Relaxed point defects in BaLa2ZnO5 (I4/mcm)

Each is one defect in a periodic cell, named by the atoms that it adds and removes. Nearby atoms may have rearranged, and its site needn't be the most stable one. Unless it was free, the lattice is the bulk crystal's, which may come from another functional.

One interstitial Zn atom (Ba8La16O40Zn9, charge +2), relaxed in r2SCAN:
73
Lattice="-6.9045 -6.9045 0 6.9045 -6.9045 0 0 0 11.5894" pbc="T T T"
O -6.832 -6.925 0.041
La -1.198 -4.679 0.003
O -3.429 -3.524 0.044
La 1.231 -2.252 0.006
O 0.955 -11.308 1.492
O 2.456 -7.903 1.533
O 4.45 -5.907 1.534
O -0.984 -2.464 1.509
O -1.053 -9.301 1.567
O -4.211 -8.042 1.617
O -2.311 -6.147 1.613
O 1.017 -4.469 1.557
Zn -2.219 -8.149 2.44
Zn -3.816 -6.528 2.804
Zn 0.024 -10.38 2.914
Ba 3.435 -10.23 2.916
Zn 3.483 -6.936 2.877
Ba 6.784 -6.887 2.912
Ba 0.267 -6.732 2.933
Ba 3.278 -3.725 2.938
Zn -0.034 -3.42 2.892
O -1.041 -11.342 4.232
O 0.984 -9.312 4.231
O 4.467 -7.919 4.217
O -2.55 -7.802 4.246
O 2.468 -5.923 4.249
O -4.608 -5.756 4.23
O -1.018 -4.429 4.24
O 0.977 -2.442 4.243
La 1.158 -11.51 5.843
O 3.443 -10.329 5.806
La -1.225 -9.136 5.79
La -4.702 -8.094 5.773
La 2.25 -8.105 5.809
O -0.01 -6.876 5.764
O 6.877 -6.897 5.805
La -2.262 -5.654 5.776
La 4.654 -5.701 5.808
La 1.184 -4.635 5.849
O 3.425 -3.441 5.764
La -1.212 -2.242 5.796
O -1.03 -11.328 7.319
O 0.966 -9.321 7.319
O -2.454 -7.9 7.32
O 4.443 -7.891 7.319
O -4.468 -5.891 7.291
O -0.993 -4.453 7.332
O 1.003 -2.457 7.333
O 2.437 -5.888 7.371
Zn -3.485 -6.872 8.621
Ba 0.023 -6.88 8.626
Ba 3.427 -3.476 8.623
Zn 0.02 -10.377 8.654
Zn 3.467 -6.918 8.687
Ba -3.429 -3.434 8.678
Zn -0.013 -3.438 8.693
Ba -0.017 -0.023 8.683
O 1.022 -11.374 9.99
O -0.953 -9.409 10.016
O -4.455 -7.89 10.007
O 2.491 -7.941 10.04
O -2.466 -5.899 10.006
O 4.485 -5.939 10.041
O -1.007 -2.447 10.04
O 0.971 -4.419 10.069
La -2.266 -8.087 11.235
O 0.015 -6.916 11.5
La -4.7 -5.659 11.493
La 2.252 -5.708 11.501
O 3.462 -3.467 11.505
La -1.234 -11.56 11.571
La 1.204 -9.122 11.57
La 4.673 -8.119 11.568

One interstitial Zn atom (Ba8La16O40Zn9, charge +1, atomic moments summing to 0.7 μB), loosely relaxed in r2SCAN:
73
Lattice="-6.9045 -6.9045 0 6.9045 -6.9045 0 0 0 11.5894" pbc="T T T"
O -6.843 -6.931 0.024
La -1.199 -4.685 0.015
O -3.425 -3.509 0.027
La 1.233 -2.252 0.018
O 0.762 -11.115 1.329
O 2.463 -7.905 1.531
O 4.452 -5.912 1.532
O -0.992 -2.461 1.531
O -4.233 -8.08 1.634
O -2.27 -6.126 1.634
O 1.026 -4.478 1.555
O -1.205 -9.153 1.723
Zn -2.442 -7.915 2.572
Zn -4.129 -6.223 2.565
Zn -0.05 -10.306 2.891
Ba 3.454 -10.193 2.884
Zn 3.474 -6.925 2.875
Ba 6.749 -6.907 2.879
Ba 0.246 -6.794 2.911
Ba 3.341 -3.698 2.918
Zn -0.01 -3.444 2.891
O -1 -11.38 4.225
O 1.023 -9.352 4.224
O 4.473 -7.921 4.214
O 2.476 -5.931 4.246
O -0.988 -4.444 4.248
O 0.989 -2.465 4.248
O -2.456 -7.899 4.418
O -4.429 -5.934 4.395
La -4.655 -8.115 5.739
La -2.242 -5.705 5.743
La 1.2 -11.552 5.809
O 3.462 -10.342 5.783
La -1.18 -9.182 5.822
La 2.261 -8.122 5.809
O 0.044 -6.897 5.779
O 6.885 -6.911 5.786
La 4.662 -5.703 5.809
La 1.2 -4.646 5.836
O 3.444 -3.488 5.782
La -1.186 -2.266 5.803
O -1.013 -11.357 7.327
O 1 -9.338 7.327
O 4.455 -7.904 7.306
O -4.464 -5.895 7.339
O -0.987 -4.466 7.335
O 1.013 -2.463 7.338
O -2.415 -7.941 7.37
O 2.448 -5.903 7.364
Zn -0.003 -10.352 8.649
Zn -3.458 -6.899 8.637
Ba 0.014 -6.875 8.636
Ba -3.428 -3.461 8.644
Ba 3.424 -3.472 8.63
Zn 3.475 -6.928 8.671
Zn -0.006 -3.446 8.688
Ba 0.009 -0.021 8.652
O 0.997 -11.351 9.96
O -0.972 -9.388 10.031
O 2.515 -7.952 10.023
O -4.444 -7.914 10.018
O 4.496 -5.964 10.023
O -2.446 -5.912 10.02
O -1.004 -2.45 10.03
O 0.975 -4.425 10.064
La -2.266 -8.088 11.344
La -4.716 -5.643 11.432
La -1.243 -11.545 11.542
La 1.183 -9.111 11.541
La 4.677 -8.12 11.536
O 0.038 -6.906 11.499
La 2.252 -5.708 11.501
O 3.452 -3.491 11.502

O in place of one Ba atom (Ba7La16O41Zn8, charge -2), loosely relaxed in r2SCAN:
72
Lattice="-6.9045 -6.9045 0 6.9045 -6.9045 0 0 0 11.5894" pbc="T T T"
La 1.191 -2.217 0.048
La -1.189 -11.591 0.051
La 4.692 -8.094 0.051
La -4.691 -5.713 0.051
O 1.047 -11.211 1.448
O -4.307 -7.948 1.445
O 4.307 -5.859 1.444
O -1.046 -2.599 1.446
O -0.998 -9.33 1.51
O 2.435 -7.912 1.52
O -2.426 -5.904 1.508
O 1.007 -4.469 1.52
Zn -0.004 -10.391 2.859
Ba -3.456 -10.347 2.861
Zn -3.49 -6.895 2.858
Ba 0.002 -6.901 2.852
Zn 3.496 -6.911 2.861
Ba -3.447 -3.45 2.858
Zn 0.004 -3.407 2.864
O -1.166 -11.099 4.232
O 1.047 -9.412 4.221
O -2.502 -7.942 4.214
O 2.504 -5.865 4.214
O -4.197 -5.744 4.24
O -1.033 -4.415 4.212
O 4.246 -8.025 4.261
O 1.113 -2.656 4.265
O 0.043 -13.673 4.726
La 4.69 -5.671 5.64
La 1.248 -11.577 5.661
La -4.67 -8.144 5.671
O 0.005 -6.908 5.734
La -1.253 -2.26 5.674
La -1.21 -9.161 5.773
La 2.261 -8.111 5.782
La -2.25 -5.705 5.772
La 1.219 -4.649 5.779
O -3.444 -3.45 5.819
O 3.448 -3.452 5.817
O -0.019 -0.069 6.194
O -1.028 -11.345 7.264
O 0.999 -9.365 7.323
O 4.422 -7.972 7.297
O -2.47 -7.903 7.315
O -4.43 -5.863 7.277
O 2.47 -5.912 7.319
O -0.995 -4.43 7.311
O 1.069 -2.49 7.297
Zn -0.002 -10.409 8.644
Zn -3.499 -6.903 8.648
Ba 3.455 -3.457 8.647
Ba 0.002 -6.905 8.674
Zn 3.504 -6.908 8.651
Ba -3.451 -3.452 8.654
Zn 0.006 -3.407 8.652
Ba -6.903 -6.902 8.781
O 1.007 -11.402 10.001
O -0.976 -9.376 9.998
O -4.495 -7.906 10.006
O 2.472 -7.876 10.011
O -2.465 -5.928 9.999
O 4.5 -5.893 10.001
O 0.978 -4.438 10.005
O -1.002 -2.409 10.005
O -3.451 -10.354 11.525
La 1.216 -9.153 11.534
La -2.244 -8.118 11.529
O 0.005 -6.905 11.543
La 2.248 -5.689 11.533
La -1.21 -4.658 11.529
O -3.451 -3.454 11.523
O 0 0.001 11.524

O in place of one Ba atom (Ba7La16O41Zn8, charge -4), loosely relaxed in r2SCAN:
72
Lattice="-6.9045 -6.9045 0 6.9045 -6.9045 0 0 0 11.5894" pbc="T T T"
La 4.679 -8.118 0.042
La -4.684 -5.733 0.032
La 1.167 -2.218 0.017
La -1.197 -11.607 0.077
O 1.07 -11.202 1.372
O -0.97 -9.401 1.447
O -4.327 -7.91 1.439
O 4.28 -5.912 1.427
O 2.415 -7.965 1.548
O -2.399 -5.95 1.52
O 0.944 -4.536 1.548
O -1.047 -2.61 1.454
Ba 3.281 -3.357 2.798
Ba -0.008 -7.017 2.884
Zn 3.458 -6.957 2.854
Zn -3.501 -6.88 2.879
Ba -3.446 -3.456 2.886
Zn -0.032 -3.431 2.891
Zn -0.014 -10.688 2.975
O 0.108 -12.395 4.023
O -1.647 -10.652 4.109
O 1.056 -9.416 4.242
O 4.36 -8.018 4.239
O 2.508 -5.913 4.207
O -1.012 -4.452 4.237
O -2.521 -7.881 4.265
O -4.037 -5.688 4.274
O 1.05 -2.599 4.276
La 5.109 -5.772 5.222
La 1.348 -11.555 5.713
O 0.024 -6.931 5.699
La -1.226 -9.166 5.763
La -4.711 -8.125 5.759
La 2.304 -8.082 5.813
La -2.186 -5.749 5.789
La 1.311 -4.663 5.791
La -1.191 -2.314 5.797
O -3.406 -3.42 5.86
O 3.295 -3.363 5.972
O -0.014 -0.282 6.057
O -0.917 -11.381 7.142
O -4.41 -5.942 7.329
O 1.054 -9.291 7.414
O 4.391 -8.022 7.377
O -2.395 -7.914 7.398
O -0.99 -4.49 7.389
O 1.032 -2.51 7.389
O 2.283 -5.972 7.458
Zn 0.001 -10.43 8.611
Ba -0.007 -6.942 8.642
Ba 3.473 -3.517 8.635
Zn -3.474 -6.944 8.691
Zn 3.483 -6.907 8.664
Ba 6.863 -6.907 8.655
Ba -3.447 -3.464 8.674
Zn 0.001 -3.457 8.704
O 1.033 -11.413 9.967
O -1.021 -9.463 9.988
O -4.495 -7.951 10.018
O 4.491 -5.848 9.976
O -1.01 -2.434 10.036
O 2.541 -7.887 10.105
O -2.482 -5.948 10.051
O 0.959 -4.444 10.084
O 0.009 -6.956 11.513
O -3.431 -3.48 11.533
O -0.007 -0.014 11.509
La 1.198 -9.197 11.56
La -2.236 -8.158 11.554
La 2.236 -5.706 11.563
La -1.213 -4.682 11.582
O 3.406 -3.459 11.566

O in place of one Ba atom (Ba7La16O41Zn8, charge -1, atomic moments summing to 0.9 μB), loosely relaxed in r2SCAN:
72
Lattice="-6.9045 -6.9045 0 6.9045 -6.9045 0 0 0 11.5894" pbc="T T T"
La 4.693 -8.093 0.05
La -1.186 -11.597 0.052
La -4.685 -5.721 0.05
La 1.193 -2.212 0.05
O 1.071 -11.216 1.47
O -1.009 -9.369 1.526
O -4.297 -7.963 1.466
O 2.452 -7.919 1.528
O -2.444 -5.895 1.525
O 4.303 -5.851 1.465
O 1.02 -4.437 1.53
O -1.064 -2.597 1.465
Ba 0.004 -6.907 2.838
Ba -3.445 -3.456 2.831
Ba 3.452 -3.452 2.828
Zn 0 -10.413 2.872
Zn -3.485 -6.906 2.876
Zn 3.503 -6.917 2.878
Zn 0.006 -3.39 2.877
O 1.034 -9.391 4.23
O -2.452 -7.971 4.218
O 2.467 -5.852 4.22
O -1.024 -4.431 4.228
O -1.1 -11.182 4.283
O 4.212 -8.019 4.312
O -4.193 -5.815 4.314
O 1.069 -2.591 4.299
O -0.081 -13.568 4.392
La 1.302 -11.508 5.694
La -4.559 -8.18 5.705
O -6.899 -6.901 5.746
O 0.007 -6.91 5.749
La 4.563 -5.644 5.708
La -1.287 -2.318 5.706
La -1.169 -9.171 5.781
La 2.238 -8.089 5.788
La -2.224 -5.737 5.786
La 1.175 -4.642 5.775
O -3.448 -3.461 5.866
O 3.451 -3.455 5.854
O -0.947 -11.465 7.269
O 0.987 -9.386 7.307
O -2.448 -7.906 7.311
O 4.52 -7.867 7.287
O -4.509 -5.952 7.286
O 2.46 -5.91 7.305
O -0.973 -4.428 7.306
O 0.946 -2.332 7.279
Zn 0 -10.427 8.652
Ba -6.9 -6.905 8.733
Zn -3.493 -6.914 8.658
Ba 0.007 -6.905 8.708
Zn 3.504 -6.898 8.658
Ba -3.45 -3.458 8.714
Ba 3.454 -3.457 8.722
Zn 0.007 -3.384 8.655
O 1.034 -11.379 10.011
O -1.001 -9.395 9.982
O -4.459 -7.939 10.011
O 2.474 -7.9 9.99
O -2.464 -5.912 9.988
O 4.47 -5.87 10.009
O 1.007 -4.416 9.984
O -1.031 -2.434 10.012
O -3.448 -10.357 11.542
La -2.239 -8.125 11.549
O -6.9 -6.904 11.476
La 2.25 -5.686 11.548
La -1.212 -4.652 11.547
O -3.451 -3.454 11.535
La 1.217 -9.159 11.552
O 0.006 -6.903 11.556

O in place of one Ba atom (Ba7La16O41Zn8, charge -3, atomic moments summing to 0.9 μB), loosely relaxed in r2SCAN:
72
Lattice="-6.9045 -6.9045 0 6.9045 -6.9045 0 0 0 11.5894" pbc="T T T"
La 4.689 -8.113 0.048
La -4.681 -5.737 0.03
La 1.172 -2.217 0.023
La -1.181 -11.618 0.061
O 1.106 -11.199 1.393
O -4.317 -7.937 1.445
O 4.284 -5.896 1.422
O -0.968 -9.399 1.479
O -2.421 -5.924 1.538
O 0.969 -4.515 1.548
O -1.05 -2.607 1.461
O 2.436 -7.964 1.557
Ba 3.321 -3.396 2.811
Zn -0.005 -10.582 2.899
Ba 0.001 -6.982 2.886
Zn -3.504 -6.9 2.882
Zn 3.506 -6.944 2.859
Ba -3.458 -3.474 2.895
Zn -0.022 -3.422 2.889
O -0.129 -12.383 3.906
O -1.542 -10.792 4.15
O -2.48 -7.902 4.242
O 2.524 -5.915 4.224
O -1.027 -4.445 4.228
O 1.023 -9.456 4.25
O 4.342 -8.018 4.261
O -4.2 -5.805 4.307
O 1.065 -2.608 4.279
La 4.931 -5.763 5.437
La 1.304 -11.568 5.744
La -4.692 -8.123 5.74
O 0.023 -6.928 5.717
La -1.215 -9.144 5.787
La 2.289 -8.11 5.794
La -2.209 -5.726 5.779
La 1.296 -4.67 5.793
La -1.179 -2.283 5.756
O -3.433 -3.455 5.858
O 3.365 -3.419 5.939
O 0.028 -0.195 5.983
O -0.924 -11.391 7.191
O 4.431 -7.959 7.322
O -4.428 -5.916 7.339
O 1.028 -9.325 7.378
O -2.4 -7.883 7.375
O 2.344 -5.978 7.405
O -0.986 -4.488 7.365
O 1.028 -2.502 7.357
Zn 0.006 -10.425 8.639
Zn -3.472 -6.926 8.691
Ba 0.012 -6.93 8.679
Zn 3.498 -6.91 8.662
Ba -3.433 -3.459 8.694
Zn 0.002 -3.452 8.691
Ba 3.465 -3.502 8.657
Ba -0.013 -0.017 8.662
O 1.037 -11.402 9.984
O -1.014 -9.443 9.994
O -4.478 -7.958 10.011
O 4.495 -5.857 9.981
O -1.013 -2.433 10.02
O 2.534 -7.896 10.073
O -2.475 -5.941 10.053
O 0.976 -4.443 10.059
O 0.005 -6.949 11.542
O -3.421 -3.474 11.536
O 0 -0.015 11.513
La 1.219 -9.188 11.552
La -2.236 -8.163 11.552
La 2.238 -5.709 11.555
La -1.206 -4.676 11.576
O 3.424 -3.465 11.567

O in place of one La atom (Ba8La15O41Zn8, charge -1), loosely relaxed in r2SCAN:
72
Lattice="-6.9045 -6.9045 0 6.9045 -6.9045 0 0 0 11.5894" pbc="T T T"
La -2.239 -8.212 0.016
O 0.396 -7.159 0.309
O 1.599 -8.001 0.515
O 4.296 -6.024 1.422
O -4.492 -7.876 1.549
O -2.328 -6.026 1.527
O 0.982 -4.422 1.483
O -1.059 -2.453 1.53
O -1.252 -9.516 1.636
O 0.982 -11.562 1.651
O 2.026 -8.093 1.951
Zn 0.006 -10.35 2.841
Ba 3.388 -10.408 2.868
Zn -3.456 -6.91 2.888
Zn 3.405 -6.861 2.89
Ba 6.872 -6.928 2.853
Zn -0.033 -3.469 2.869
Ba 3.396 -3.458 2.893
Ba -0.132 -6.909 3.021
O -1.024 -11.408 4.206
O 4.384 -7.93 4.181
O 2.397 -5.905 4.232
O -1.037 -4.473 4.231
O 0.97 -2.468 4.235
O 0.932 -9.403 4.31
O -2.485 -7.922 4.265
O -4.405 -5.884 4.256
La 1.197 -11.569 5.779
O 3.425 -10.323 5.773
La -1.227 -9.183 5.796
La -4.665 -8.116 5.78
La 2.236 -8.124 5.786
O -6.872 -6.912 5.759
O -0.01 -6.919 5.849
La 4.65 -5.698 5.751
La 1.188 -4.653 5.809
O 3.434 -3.453 5.752
La -1.227 -2.262 5.754
La -2.277 -5.698 5.858
O 4.498 -7.85 7.238
O -0.992 -11.341 7.263
O -2.493 -7.936 7.317
O -4.402 -5.884 7.35
O 2.478 -5.872 7.28
O -1.038 -4.38 7.285
O 1.017 -2.468 7.341
O 1.014 -9.376 7.38
Zn 3.583 -6.786 8.608
Zn -0.021 -10.398 8.719
Ba -3.443 -10.309 8.653
Ba 3.313 -10.245 8.749
Ba -6.866 -6.906 8.686
Zn -3.375 -6.88 8.72
Zn -0.033 -3.471 8.673
Ba 0.149 -7.09 8.781
O 0.964 -11.553 9.937
O -1.161 -9.423 9.95
O 2.671 -7.853 9.88
O 4.529 -5.73 9.971
O 0.904 -4.557 9.998
O -0.982 -2.412 10.018
O -4.466 -7.81 10.06
O -2.164 -6.126 10.077
La 4.562 -8.134 11.485
La 2.372 -5.57 11.465
O -3.255 -3.611 11.54
O 3.354 -3.396 11.529
La -1.025 -11.467 11.557
O 6.827 -6.931 11.585
La -4.648 -5.619 11.588
La -1.194 -4.624 11.587
La 1.149 -2.16 11.583

O in place of one La atom (Ba8La15O41Zn8, charge -3), loosely relaxed in r2SCAN:
72
Lattice="-6.9045 -6.9045 0 6.9045 -6.9045 0 0 0 11.5894" pbc="T T T"
O 0.075 -13.721 0.033
O -0.121 -6.778 0.005
O 1.105 -10.693 0.827
O -2.478 -5.866 1.544
O -0.974 -2.393 1.548
O -4.437 -7.932 1.554
O 2.57 -7.77 1.554
O 4.545 -5.775 1.588
O 1.002 -4.474 1.562
O -1.283 -9.374 1.71
O 1.034 -11.603 2.021
Ba 3.302 -10.196 2.698
Ba 0.071 -6.989 2.763
Ba 3.382 -3.444 2.849
Zn -3.446 -6.878 2.881
Zn 3.521 -6.802 2.898
Zn -0.043 -3.48 2.882
Ba -0.033 -0.088 2.869
Zn -0.164 -10.263 2.951
O 0.975 -9.291 4.201
O 0.968 -2.457 4.237
O -0.999 -11.34 4.328
O -2.454 -7.864 4.282
O 4.461 -7.874 4.253
O -4.484 -5.951 4.264
O 2.459 -5.886 4.272
O -1.005 -4.449 4.262
O 3.402 -10.328 5.749
La 1.205 -11.571 5.764
O -3.466 -10.331 5.776
La -1.221 -9.14 5.818
La -4.666 -8.112 5.773
La 2.231 -8.092 5.781
O 0.015 -6.889 5.815
La -2.254 -5.697 5.77
La 4.646 -5.69 5.798
La 1.181 -4.659 5.795
La -1.236 -2.259 5.782
O -0.005 -0.007 5.803
O -4.413 -5.946 7.235
O -1.004 -11.321 7.28
O 0.992 -9.326 7.35
O -2.449 -7.917 7.331
O 4.433 -7.894 7.29
O 2.478 -5.874 7.302
O -1.051 -4.41 7.31
O 0.994 -2.485 7.304
Zn -0.007 -10.381 8.714
Zn -3.447 -6.884 8.66
Zn 3.513 -6.833 8.664
Zn -0.023 -3.47 8.676
Ba 3.434 -3.449 8.724
Ba 0.01 -0.011 8.698
Ba 3.334 -10.267 8.779
Ba 0.078 -7.041 8.823
O 1.095 -11.597 9.724
O -1.174 -9.424 9.929
O -4.466 -7.905 9.992
O 2.54 -7.785 10
O -2.47 -5.913 10.015
O 4.565 -5.828 9.975
O 0.992 -4.496 9.994
O -0.905 -2.347 10.008
La 4.548 -8.135 11.54
La -4.637 -5.622 11.502
O -3.172 -3.479 11.491
O 3.382 -3.461 11.548
La -1.137 -11.463 11.571
La -2.162 -8.107 11.584
La 2.204 -5.83 11.576
La -1.165 -4.636 11.562
La 1.237 -2.224 11.569

O in place of one La atom (Ba8La15O41Zn8, charge -5), loosely relaxed in r2SCAN:
72
Lattice="-6.9045 -6.9045 0 6.9045 -6.9045 0 0 0 11.5894" pbc="T T T"
O -3.28 -3.551 0.001
O -0.966 -9.578 1.094
O 2.581 -7.795 1.518
O -2.388 -5.95 1.54
O 4.581 -5.848 1.496
O 1.022 -4.473 1.507
O -0.956 -2.435 1.516
O 1.013 -11.558 1.611
O -4.393 -7.917 1.556
Ba 3.377 -10.319 2.73
Ba 0.165 -7.09 2.679
Zn -0.014 -10.366 2.813
Ba -3.345 -10.336 2.776
Ba -6.847 -6.899 2.815
Zn -3.438 -6.838 2.913
Zn 3.575 -6.847 2.853
Zn 0.015 -3.483 2.857
O -1.258 -9.011 3.488
O -4.546 -5.686 4.101
O -0.83 -11.631 4.223
O 1.325 -9.5 4.209
O 4.491 -7.922 4.229
O 2.557 -5.874 4.214
O -1.007 -4.392 4.248
O 1.032 -2.494 4.216
O -2.824 -7.547 4.612
O 0.109 -6.937 5.63
La 1.196 -11.525 5.726
La -1.225 -9.075 5.668
La 2.295 -8.122 5.746
La 4.706 -5.701 5.746
La 1.212 -4.689 5.722
O -3.414 -10.366 5.752
La -4.702 -8.088 5.82
La -2.277 -5.627 5.822
La -1.169 -2.263 5.765
O 0.026 -0.093 5.787
O -3.348 -3.408 5.941
O -0.915 -11.399 7.24
O 1.062 -9.314 7.35
O -2.381 -7.825 7.341
O 4.511 -7.84 7.273
O -4.47 -5.936 7.268
O 2.45 -5.903 7.284
O -0.835 -4.582 7.316
O 1.01 -2.495 7.35
Zn 0.009 -10.369 8.64
Zn 3.516 -6.846 8.63
Ba -3.448 -10.351 8.653
Ba 0.073 -7.015 8.704
Ba -6.881 -6.917 8.68
Zn -3.432 -6.871 8.657
Zn -0.006 -3.498 8.679
Ba 3.315 -10.262 8.816
O 1.02 -11.537 9.846
O -1.215 -9.384 9.75
O 4.531 -5.798 9.915
O -4.431 -7.918 9.977
O 2.611 -7.841 9.987
O -2.478 -5.832 9.979
O 1.052 -4.436 10.009
O -1.033 -2.45 9.965
La -1.025 -11.489 11.472
La -2.106 -8.133 11.5
O -0.067 -6.735 11.457
La 2.254 -5.796 11.526
O 3.384 -3.463 11.521
O 0.064 -0.074 11.511
La 4.573 -8.151 11.579
La -4.62 -5.617 11.567
La -1.16 -4.643 11.562
La 1.265 -2.248 11.568

O in place of one La atom (Ba8La15O41Zn8, charge -2, atomic moments summing to 0.9 μB), loosely relaxed in r2SCAN:
72
Lattice="-6.9045 -6.9045 0 6.9045 -6.9045 0 0 0 11.5894" pbc="T T T"
La -1.054 -11.463 0.004
La 4.525 -8.153 0.012
La -4.66 -5.618 -0.001
O -0.028 -0.039 0.012
O 0.882 -7.741 0.194
O -2.37 -6.004 1.535
O 0.957 -4.609 1.549
O -0.978 -2.487 1.535
O -4.484 -7.915 1.561
O 4.477 -5.734 1.559
O 0.965 -11.552 1.66
O -1.248 -9.437 1.659
O 2.812 -7.984 1.656
Zn -0.024 -10.371 2.844
Ba 3.348 -10.303 2.784
Ba 0.053 -7.027 2.874
Ba -6.882 -6.923 2.856
Zn -3.43 -6.915 2.89
Zn 3.57 -6.821 2.93
Zn -0.012 -3.523 2.883
Ba 3.437 -3.463 2.895
O 0.992 -9.357 4.215
O 0.984 -2.487 4.241
O -0.969 -11.368 4.294
O -2.441 -7.905 4.271
O 4.534 -7.836 4.315
O -4.44 -5.94 4.267
O 2.451 -5.932 4.268
O -0.981 -4.501 4.262
La 1.209 -11.583 5.793
O 3.446 -10.328 5.77
La -1.212 -9.182 5.79
La -4.659 -8.125 5.788
La 2.265 -8.13 5.784
O -6.855 -6.923 5.822
O 0.031 -6.948 5.798
La -2.253 -5.71 5.794
La 4.675 -5.714 5.797
La 1.206 -4.675 5.785
O 3.451 -3.457 5.778
La -1.2 -2.274 5.8
O -0.985 -11.358 7.3
O -2.473 -7.922 7.307
O 4.488 -7.893 7.329
O -4.414 -5.899 7.321
O 2.48 -5.906 7.3
O -0.991 -4.482 7.318
O 1.001 -2.493 7.333
O 1.01 -9.37 7.372
Zn -0.025 -10.378 8.74
Ba 0.069 -7.039 8.708
Zn -3.433 -6.902 8.692
Zn 3.54 -6.821 8.67
Zn -0.015 -3.505 8.692
Ba 3.438 -3.458 8.69
Ba 0.005 -0.016 8.734
Ba 3.327 -10.269 8.808
O 0.965 -11.557 9.926
O -1.233 -9.44 9.932
O -4.497 -7.89 10.024
O 2.607 -7.82 9.998
O -2.367 -6.007 10.044
O 4.5 -5.78 10.031
O 0.987 -4.534 10.028
O -0.992 -2.472 10.036
O -0.181 -6.93 11.444
La -2.355 -8.227 11.58
La 2.365 -5.697 11.566
La -1.222 -4.62 11.579
O -3.28 -3.616 11.561
O 3.323 -3.432 11.573
La 1.138 -2.209 11.585

O in place of one La atom (Ba8La15O41Zn8, charge -4, atomic moments summing to 0.9 μB), loosely relaxed in r2SCAN:
72
Lattice="-6.9045 -6.9045 0 6.9045 -6.9045 0 0 0 11.5894" pbc="T T T"
La -2.073 -8.155 0.006
O -0.931 -9.678 1.237
O 2.591 -7.818 1.523
O -2.423 -5.904 1.546
O 4.581 -5.862 1.497
O 1.031 -4.452 1.517
O -0.982 -2.433 1.522
O 1.082 -11.593 1.633
O -4.385 -7.942 1.553
Ba 3.343 -10.318 2.724
Ba 0.245 -6.949 2.726
Zn 0.009 -10.355 2.801
Ba -6.846 -6.891 2.818
Zn 3.589 -6.87 2.85
Ba 3.471 -3.529 2.757
Zn -3.431 -6.862 2.898
Zn -0.007 -3.459 2.858
O -1.497 -8.768 3.275
O -0.88 -11.466 4.215
O 1.165 -9.434 4.173
O 4.5 -7.889 4.246
O 2.525 -5.887 4.195
O -4.538 -5.785 4.166
O -0.974 -4.428 4.247
O 1.005 -2.462 4.222
O -2.724 -7.603 4.574
La -1.215 -9.097 5.649
La 1.205 -11.535 5.74
O -3.406 -10.346 5.715
La 2.285 -8.116 5.744
O 0.084 -6.938 5.696
La 4.701 -5.69 5.739
La 1.226 -4.67 5.736
La -4.689 -8.086 5.799
La -2.256 -5.633 5.816
O -3.401 -3.417 5.832
La -1.184 -2.257 5.756
O 0.023 -0.038 5.802
O -0.949 -11.343 7.237
O 2.498 -5.889 7.249
O 1.053 -9.334 7.331
O -2.386 -7.906 7.335
O 4.49 -7.88 7.272
O -4.422 -5.929 7.269
O -0.898 -4.503 7.302
O 1.038 -2.496 7.328
Zn 3.519 -6.848 8.621
Zn 0.012 -10.365 8.66
Ba -3.413 -10.339 8.686
Zn -3.405 -6.902 8.659
Zn 0.016 -3.491 8.673
Ba 0.028 -0.03 8.691
Ba 3.331 -10.263 8.804
Ba 0.072 -7.041 8.762
O 1.022 -11.553 9.838
O -1.171 -9.385 9.834
O 4.553 -5.832 9.919
O -4.426 -7.92 9.979
O 2.568 -7.815 9.968
O -2.418 -5.899 9.983
O 1.041 -4.487 9.989
O -0.983 -2.439 9.974
La -1.012 -11.541 11.474
O -6.836 -6.965 11.532
La 2.266 -5.811 11.502
O -3.264 -3.551 11.542
O 3.397 -3.473 11.525
La 4.564 -8.161 11.563
O -0.068 -6.761 11.552
La -4.594 -5.641 11.551
La -1.154 -4.651 11.553
La 1.268 -2.24 11.554

O in place of one Zn atom (Ba8La16O41Zn7, charge -2), loosely relaxed in r2SCAN:
72
Lattice="-6.9045 -6.9045 0 6.9045 -6.9045 0 0 0 11.5894" pbc="T T T"
La -1.142 -11.63 0.015
La 4.673 -8.125 0.01
La -1.189 -4.681 0.005
La 1.221 -2.271 0.004
La -2.218 -8.142 0.055
O 1.024 -11.38 1.321
O -4.447 -7.921 1.545
O -2.429 -5.933 1.543
O -0.991 -2.453 1.527
O -1.564 -9.821 1.634
O -0.525 -8.804 1.599
O 2.487 -7.925 1.553
O 4.466 -5.941 1.558
O 1 -4.462 1.592
Ba 0.008 -13.612 2.904
Ba 3.244 -10.367 2.909
Zn -3.441 -6.922 2.889
Zn 3.476 -6.935 2.912
Zn -0.049 -3.415 2.907
Ba 0.102 -6.799 2.989
Ba 3.336 -3.56 2.999
O -4.475 -5.882 4.201
O -2.479 -7.885 4.277
O 4.461 -7.925 4.261
O 2.465 -5.929 4.279
O -1.011 -4.445 4.267
O 0.985 -2.459 4.271
O -0.995 -11.434 4.472
O 1.075 -9.362 4.468
La -1.161 -9.202 5.66
La 1.172 -11.532 5.754
La -4.652 -8.112 5.805
La 2.267 -8.12 5.845
O 0.003 -6.873 5.792
La -2.254 -5.709 5.805
La 4.66 -5.727 5.841
O -3.407 -3.484 5.836
O 3.414 -3.463 5.802
La -1.199 -2.262 5.769
O 0.028 -0.052 5.825
La 1.207 -4.665 5.862
O -2.404 -7.956 7.347
O -4.416 -5.952 7.295
O -0.978 -4.48 7.346
O 1.014 -2.473 7.346
O -1.016 -11.385 7.41
O 1.015 -9.336 7.41
O 4.489 -7.938 7.375
O 2.425 -5.893 7.417
Ba -3.419 -10.363 8.707
Zn 0.009 -10.371 8.708
Ba -6.88 -6.917 8.691
Zn -3.425 -6.936 8.675
Ba -0.007 -6.945 8.706
Zn 3.476 -6.929 8.704
Ba -3.438 -3.485 8.688
Zn -0.002 -3.456 8.696
O 1.079 -11.423 9.953
O -4.446 -7.933 10.014
O 2.497 -7.942 10.045
O -2.431 -5.916 10.015
O 4.472 -5.935 10.049
O 0.989 -4.443 10.042
O -1.006 -2.453 10.028
O -0.958 -9.416 10.138
O 0.046 -6.806 11.49
O 3.342 -3.496 11.503
La 1.279 -9.223 11.586
La -4.621 -5.744 11.555
La 2.246 -5.709 11.563
O -3.407 -3.467 11.583
O 0.006 -0.041 11.568
